Relaxed structures: InOCl on PtSSe

In the stack, the two sheets are strained by up to about 3% to share a cell.

The stack (Cl12In12O12Pt8S8Se8), relaxed in r2SCAN+rVV10:
60
Lattice="7.1361 0 0 -3.5681 12.3732 0 0 0 25.6072" pbc="T T F"
S 0 2.061 6.977
S 3.568 2.061 6.977
S 1.784 5.156 6.978
S 5.352 5.156 6.978
S -0.001 8.252 6.983
S 3.567 8.252 6.983
S -1.785 11.339 6.985
S 1.784 11.339 6.985
Pt -0.001 0 8.222
Pt 3.567 0 8.222
Pt 1.785 3.095 8.217
Pt 5.353 3.095 8.217
Pt 0 6.186 8.218
Pt 3.568 6.186 8.218
Pt -1.784 9.28 8.229
Pt 1.784 9.28 8.229
Se 1.782 1.038 9.591
Se 5.35 1.038 9.591
Se 0.003 4.124 9.596
Se 3.571 4.124 9.596
Se -1.786 7.212 9.596
Se 1.782 7.212 9.596
Se 0.001 10.313 9.608
Se 3.569 10.313 9.608
Cl 2.101 0.16 13.025
Cl 5.669 0.16 13.025
Cl 2.088 4.293 13.012
Cl 5.656 4.293 13.012
Cl -1.474 8.427 13.017
Cl 2.094 8.427 13.017
In 0.312 0.169 14.821
In 3.88 0.169 14.821
In 0.31 4.294 14.817
In 3.878 4.294 14.817
In 0.309 8.419 14.819
In 3.877 8.419 14.819
O 0.31 2.232 15.428
O 3.878 2.232 15.428
O 0.31 6.357 15.428
O 3.878 6.357 15.428
O 0.31 10.48 15.431
O 3.878 10.48 15.431
O 2.094 0.17 16.174
O 5.662 0.17 16.174
O 2.094 4.294 16.171
O 5.662 4.294 16.171
O -1.474 8.418 16.172
O 2.094 8.418 16.172
In 2.093 2.231 16.788
In 5.661 2.231 16.788
In -1.474 6.357 16.787
In 2.094 6.357 16.787
In -1.474 10.481 16.788
In 2.094 10.482 16.788
Cl 0.31 2.233 18.583
Cl 3.878 2.233 18.583
Cl 0.31 6.356 18.582
Cl 3.878 6.356 18.582
Cl 0.31 10.481 18.583
Cl 3.878 10.481 18.583
